Relaxed surfaces of BiPbZr2Co2 (P-4m2)

Miller indices refer to the conventional cell with roughly a = 4.4 Å, c = 6.2 Å. A slab's termination, or an adsorbate's site, needn't be the most stable one. Unless it was free, the lattice is the bulk crystal's, which may come from another functional.

A (001) slab (4 Bi, 8 Co, 4 Pb and 8 Zr atoms, net moment 0.8 μB), relaxed in RPBE with the first 17 atoms held:
24
Lattice="6.2855 0 0 0 6.2855 0 0 0 27.5775" pbc="T T F"
Co 1.571 4.714 6.519
Pb 3.321 0.178 7.73
Pb 6.107 2.964 7.73
Zr 2.945 3.34 8.001
Zr 0.197 6.088 8.001
Co 1.571 1.571 9.436
Co 4.714 4.714 9.436
Bi 0 0 10.988
Zr 3.143 0 10.988
Zr 0 3.143 10.988
Bi 3.143 3.143 10.988
Co 4.714 1.571 12.539
Co 1.571 4.714 12.539
Zr 0 0 14.132
Pb 3.143 0 14.132
Pb 0 3.143 14.132
Zr 3.143 3.143 14.132
Co 1.571 1.571 15.771
Co 4.714 4.714 15.771
Zr 3.319 0.176 17.113
Zr 6.109 2.966 17.113
Bi 2.98 3.306 17.433
Bi 0.163 6.123 17.433
Co 4.714 1.571 18.546

A (001) slab with C added as an adsorbate (4 Bi, 1 C, 8 Co, 4 Pb and 8 Zr atoms, net moment 0.4 μB), relaxed in RPBE with the first 17 atoms held:
25
Lattice="6.2855 0 0 0 6.2855 0 0 0 27.5775" pbc="T T F"
Co 4.714 1.571 6.551
Bi 2.983 3.303 7.661
Bi 0.16 6.125 7.661
Zr 3.314 0.171 7.98
Zr 6.115 2.972 7.98
Co 1.571 1.571 9.352
Co 4.714 4.714 9.352
Zr 0 0 10.946
Pb 3.143 0 10.946
Pb 0 3.143 10.946
Zr 3.143 3.143 10.946
Co 4.714 1.571 12.539
Co 1.571 4.714 12.539
Bi 0 0 14.09
Zr 3.143 0 14.09
Zr 0 3.143 14.09
Bi 3.143 3.143 14.09
Co 1.571 1.571 15.565
Co 4.714 4.714 15.686
Zr 2.843 3.332 17.144
Zr 0.3 6.096 17.144
C 1.571 1.571 17.426
Pb 3.505 0.084 17.688
Pb 5.923 3.059 17.688
Co 1.571 4.714 18.649

A (001) slab (4 Bi, 8 Co, 4 Pb and 8 Zr atoms, net moment 0.4 μB), relaxed in RPBE with the first 17 atoms held:
24
Lattice="6.2855 0 0 0 6.2855 0 0 0 27.5775" pbc="T T F"
Co 4.714 1.571 6.551
Bi 2.983 3.303 7.661
Bi 0.16 6.125 7.661
Zr 3.314 0.171 7.98
Zr 6.115 2.972 7.98
Co 1.571 1.571 9.352
Co 4.714 4.714 9.352
Zr 0 0 10.946
Pb 3.143 0 10.946
Pb 0 3.143 10.946
Zr 3.143 3.143 10.946
Co 4.714 1.571 12.539
Co 1.571 4.714 12.539
Bi 0 0 14.09
Zr 3.143 0 14.09
Zr 0 3.143 14.09
Bi 3.143 3.143 14.09
Co 1.571 1.571 15.705
Co 4.714 4.714 15.705
Zr 2.932 3.353 17.097
Zr 0.211 6.075 17.097
Pb 3.329 0.186 17.371
Pb 6.099 2.956 17.371
Co 1.571 4.714 18.57

A (001) slab with CH3 added as an adsorbate (4 Bi, 1 C, 8 Co, 3 H, 4 Pb and 8 Zr atoms, net moment 0.4 μB), relaxed in RPBE with the first 17 atoms held:
28
Lattice="6.2855 0 0 0 6.2855 0 0 0 27.5775" pbc="T T F"
Co 4.714 1.571 6.551
Bi 2.983 3.303 7.661
Bi 0.16 6.125 7.661
Zr 3.314 0.171 7.98
Zr 6.115 2.972 7.98
Co 1.571 1.571 9.352
Co 4.714 4.714 9.352
Zr 0 0 10.946
Pb 3.143 0 10.946
Pb 0 3.143 10.946
Zr 3.143 3.143 10.946
Co 4.714 1.571 12.539
Co 1.571 4.714 12.539
Bi 0 0 14.09
Zr 3.143 0 14.09
Zr 0 3.143 14.09
Bi 3.143 3.143 14.09
Co 1.556 1.577 15.717
Co 4.72 4.698 15.717
Zr 2.936 3.34 17.117
Zr 0.197 6.078 17.118
Pb 3.277 0.134 17.317
Pb 6.074 2.931 17.29
Co 1.551 4.689 18.66
C 0.823 3.94 20.28
H 1.068 2.889 20.493
H 6.044 4.111 20.492
H 1.428 4.59 20.954

A (001) slab with CH3 added as an adsorbate (4 Bi, 1 C, 8 Co, 3 H, 4 Pb and 8 Zr atoms, net moment 0.4 μB), relaxed in RPBE with the first 17 atoms held:
28
Lattice="6.2855 0 0 0 6.2855 0 0 0 27.5775" pbc="T T F"
Co 1.571 4.714 6.519
Pb 3.321 0.178 7.73
Pb 6.107 2.964 7.73
Zr 2.945 3.34 8.001
Zr 0.197 6.088 8.001
Co 1.571 1.571 9.436
Co 4.714 4.714 9.436
Bi 0 0 10.988
Zr 3.143 0 10.988
Zr 0 3.143 10.988
Bi 3.143 3.143 10.988
Co 4.714 1.571 12.539
Co 1.571 4.714 12.539
Zr 0 0 14.132
Pb 3.143 0 14.132
Pb 0 3.143 14.132
Zr 3.143 3.143 14.132
Co 1.56 1.557 15.786
Co 4.727 4.727 15.786
Zr 3.296 0.156 17.146
Zr 6.13 2.991 17.149
Bi 0.161 6.125 17.349
Bi 3.034 3.251 17.382
Co 4.73 1.569 18.644
C 5.377 0.956 20.364
H 0.174 0.998 20.547
H 5.015 6.234 20.623
H 4.872 1.698 21.017
